Relaxed crystal structures

OsAsP (Pmn21), relaxed in r2SCANh:
{"group": "Pmn2_1", "cell": {"a": 2.974, "b": 5.255, "c": 6.039}, "sites": [["Os", "2a", 0, 0.7334, 0], ["As", "2a", 0, 0.9117, 0.3769], ["P", "2a", 0, 0.5769, 0.6372]]}

OsAsP (P21/c), relaxed in r2SCAN:
{"group": "P2_1/c", "cell": {"a": 6.053, "b": 6.058, "c": 6.051, "beta": 120.75}, "sites": [["Os", "4e", 0.2406, 0.9941, 0.2501], ["As", "4e", 0.3314, 0.3744, 0.175], ["P", "4e", 0.1629, 0.6357, 0.3422]]}

RePTe (Pmn21), relaxed in r2SCANh:
{"group": "Pmn2_1", "cell": {"a": 3.199, "b": 5.51, "c": 6.312}, "sites": [["Re", "2a", 0, 0.7198, 0], ["Te", "2a", 0, 0.9167, 0.3814], ["P", "2a", 0, 0.5525, 0.655]]}

OsPPo (P21/c), relaxed in r2SCAN:
{"group": "P2_1/c", "cell": {"a": 6.451, "b": 6.305, "c": 6.393, "beta": 111.95}, "sites": [["Os", "4e", 0.3037, 0.0252, 0.2999], ["P", "4e", 0.3653, 0.3525, 0.1636], ["Po", "4e", 0.1558, 0.6204, 0.3566]]}

OsAsP (P212121), relaxed in r2SCAN:
{"group": "P2_12_12_1", "cell": {"a": 5.266, "b": 6.057, "c": 5.976}, "sites": [["Os", "4a", 0.2437, 0.9937, 0.1253], ["As", "4a", 0.4065, 0.3731, 0.1251], ["P", "4a", 0.0716, 0.6344, 0.1248]]}

OsAsP (Pbca), relaxed in r2SCAN:
{"group": "Pbca", "cell": {"a": 5.934, "b": 6.025, "c": 11.073}, "sites": [["Os", "8c", -0.0028, 0.1079, 0.3957], ["As", "8c", 0.107, 0.0067, 0.1785], ["P", "8c", 0.861, 0.2542, 0.0782]]}
